Relaxed structures: Fm-3m CaTe(100) on F-43m InSb(100)

2 cells of CaTe(100) on 2 of InSb(100), with [010] along [001]; the film is strained by +2.6% and +2.6% in the plane and −0.8% along its normal. The learned potential PET-MAD placed the film on the substrate, for up to three pairs of terminations. DFT then relaxed up to 6 Å on each side of the interface, with the rest of the substrate held and the rest of the film rigid, and the same atoms of each slab alone.

The interface (12 Ca, 14 In, 14 Sb and 12 Te atoms), relaxed in r2SCAN+rVV10:
52
Lattice="4.6157 4.6157 0 -4.6157 4.6157 0 0 0 51.84" pbc="T T F"
Sb -0.364 2.307 6.627
Sb 0.401 6.923 6.628
In -2.288 6.902 6.652
In -4.61 4.614 8.323
In 0.002 4.613 8.322
Sb -2.303 4.629 9.98
Sb 2.312 4.602 9.977
In -2.308 2.308 11.594
In 2.308 2.308 11.594
Sb 0 2.308 13.226
Sb 0 6.923 13.226
In 0 0 14.857
In 0 4.616 14.857
Sb -2.308 4.616 16.489
Sb 2.308 4.616 16.489
In -2.308 2.308 18.121
In 2.308 2.308 18.121
Sb 0 2.308 19.753
Sb 0 6.923 19.753
In 0 0 21.385
In 0 4.616 21.385
Sb -2.295 4.619 23.007
Sb 2.294 4.619 23.007
In -2.311 2.311 24.643
In 2.305 2.311 24.643
Sb -0.002 1.948 26.29
Sb -0.002 7.293 26.289
In -0.001 4.621 26.991
Te -2.168 4.621 29.373
Te 2.17 4.621 29.372
Ca 0.002 2.154 29.475
Ca 0.002 7.088 29.475
Te 0.001 2.259 32.585
Ca -2.245 4.622 32.553
Ca 2.246 4.622 32.553
Te 0 6.985 32.584
Ca 0 2.314 35.717
Te -2.308 4.622 35.717
Te 2.308 4.622 35.717
Ca 0 6.929 35.717
Te 0 2.314 38.873
Ca -2.308 4.622 38.873
Ca 2.308 4.622 38.873
Te 0 6.929 38.873
Te -2.305 4.624 42.005
Te 2.311 4.624 42.005
Ca 0.01 2.319 42.053
Ca 0.01 6.934 42.053
Ca -2.306 4.616 45.073
Ca 2.309 4.616 45.073
Te -0.002 2.306 45.226
Te -0.002 6.921 45.226

The strained slab of Fm-3m CaTe(100) alone (12 Ca and 12 Te atoms), relaxed in r2SCAN+rVV10:
24
Lattice="4.6157 4.6157 0 -4.6157 4.6157 0 0 0 30.24" pbc="T T F"
Te -2.306 4.621 7.191
Te 2.309 4.621 7.191
Ca 0.004 2.312 7.347
Ca 0.001 6.926 7.346
Te 0 2.313 10.412
Ca -2.305 4.622 10.36
Ca 2.31 4.622 10.36
Te 0.001 6.93 10.411
Ca 0 2.314 13.541
Te -2.308 4.622 13.541
Te 2.308 4.622 13.541
Ca 0 6.93 13.541
Te 0 2.314 16.697
Ca -2.308 4.622 16.697
Ca 2.308 4.622 16.697
Te 0 6.93 16.697
Te -2.305 4.624 19.829
Te 2.31 4.624 19.829
Ca 0.009 2.319 19.876
Ca 0.009 6.935 19.876
Ca -2.307 4.616 22.897
Ca 2.309 4.616 22.897
Te -0.003 2.306 23.049
Te -0.003 6.922 23.049

The interface (12 Ca, 14 In, 14 Sb and 12 Te atoms), relaxed in r2SCAN+rVV10:
52
Lattice="4.6157 4.6157 0 -4.6157 4.6157 0 0 0 56" pbc="T T F"
Sb 0.006 2.305 7.001
In 0.005 0.554 9.108
In 0.006 4.045 9.113
Sb -2.301 4.619 10.637
Sb 2.311 4.62 10.639
In -2.288 6.929 12.297
In 2.287 6.929 12.296
Sb 0 2.308 13.919
Sb 0 6.923 13.919
In 0 0 15.551
In 0 4.616 15.551
Sb -2.308 4.616 17.183
Sb 2.308 4.616 17.183
In -2.308 2.308 18.815
In 2.308 2.308 18.815
Sb 0 2.308 20.447
Sb 0 6.923 20.447
In 0 0 22.079
In 0 4.616 22.079
Sb -2.308 4.616 23.711
Sb 2.308 4.616 23.711
In 2.305 2.317 25.34
In 2.305 6.915 25.34
Sb -0.003 2.308 26.984
Sb -0.003 6.922 26.983
In -4.06 4.615 28.554
In -0.571 4.615 28.553
Sb -2.317 4.616 30.731
Ca -2.31 2.349 33.201
Te 0.103 4.614 33.16
Te 4.508 4.614 33.163
Ca -2.31 6.88 33.202
Te -2.309 2.324 36.323
Ca 0.014 4.612 36.315
Ca 4.6 4.612 36.316
Te -2.309 6.9 36.323
Te -0.001 4.61 39.468
Ca -2.309 6.918 39.468
Ca 2.307 6.918 39.468
Te -0.001 9.226 39.468
Ca -0.001 4.61 42.624
Te -2.309 6.918 42.624
Te 2.307 6.918 42.624
Ca -0.001 9.226 42.624
Ca -2.299 2.307 45.804
Te 0.002 4.612 45.756
Ca -2.299 6.923 45.804
Te 0.002 9.228 45.756
Ca 0.001 4.604 48.825
Ca 0.001 9.22 48.825
Te -2.311 6.91 48.977
Te 2.304 6.91 48.977
